Relaxed structures: Ni(111) on CaCO3(10−14) (calcite structure)

The metal film is strained to fit the substrate, and the learned potential PET-MAD placed it. DFT then relaxed the substrate's upper half and the film's two nearest planes, with the rest of the film rigid.

The substrate's slab alone (6 C, 6 Ca and 18 O atoms), relaxed in r2SCAN+rVV10:
30
Lattice="-2.6353 4.2417 0 -6.8274 -4.2417 0 0 0 26.6072" pbc="T T F"
O -5.65 0.371 5.501
O -1.394 1.133 5.5
O -8.759 -1.017 6.097
O -4.014 -1.039 6.095
C -7.999 -2.065 6.181
C -4.616 0.108 6.18
Ca -1.65 -1.008 6.256
Ca -7.685 1.088 6.257
O -6.969 -2.014 6.98
O -4.112 1.007 6.979
O -1.645 -0.264 8.45
O -7.016 0.762 8.451
C -4.042 -2.511 9.227
Ca -7.066 -1.451 9.227
O -4.721 -1.419 9.227
C -0.628 -0.39 9.227
Ca -3.653 0.67 9.227
O -2.585 2.759 9.227
O -7.118 -3.665 10.005
O -5.66 1.605 10.004
O -7.154 -0.883 11.474
O -3.176 0.324 11.468
Ca -6.451 -4.001 12.196
Ca -5.653 2.341 12.198
C -6.124 -0.843 12.272
C -2.683 1.222 12.274
O -5.372 -1.9 12.351
O -3.29 2.368 12.354
O -5.888 0.195 12.955
O -1.656 0.961 12.965

The strained film alone (32 Ni atoms), relaxed in r2SCAN+rVV10:
32
Lattice="-2.6353 4.2417 0 -6.8274 -4.2417 0 0 0 26.6072" pbc="T T F"
Ni -6.624 -2.256 15.185
Ni -4.259 -2.256 15.185
Ni -7.942 -0.135 15.185
Ni -5.576 -0.135 15.185
Ni -3.211 -0.135 15.185
Ni -0.845 -0.135 15.185
Ni -4.528 1.986 15.185
Ni -2.162 1.986 15.185
Ni -6.492 -3.644 17.191
Ni -7.809 -1.524 17.191
Ni -5.444 -1.524 17.191
Ni -3.078 -1.524 17.191
Ni -6.761 0.597 17.191
Ni -4.396 0.597 17.191
Ni -2.03 0.597 17.191
Ni -3.348 2.718 17.191
Ni -5.313 -2.914 19.206
Ni -6.63 -0.793 19.206
Ni -4.265 -0.793 19.206
Ni -1.899 -0.793 19.206
Ni -5.582 1.328 19.206
Ni -3.217 1.328 19.206
Ni -0.851 1.328 19.206
Ni -2.169 3.449 19.206
Ni -6.541 -2.207 21.207
Ni -4.175 -2.207 21.207
Ni -7.858 -0.086 21.207
Ni -5.493 -0.086 21.207
Ni -3.127 -0.086 21.207
Ni -0.761 -0.086 21.207
Ni -4.445 2.035 21.207
Ni -2.079 2.035 21.207
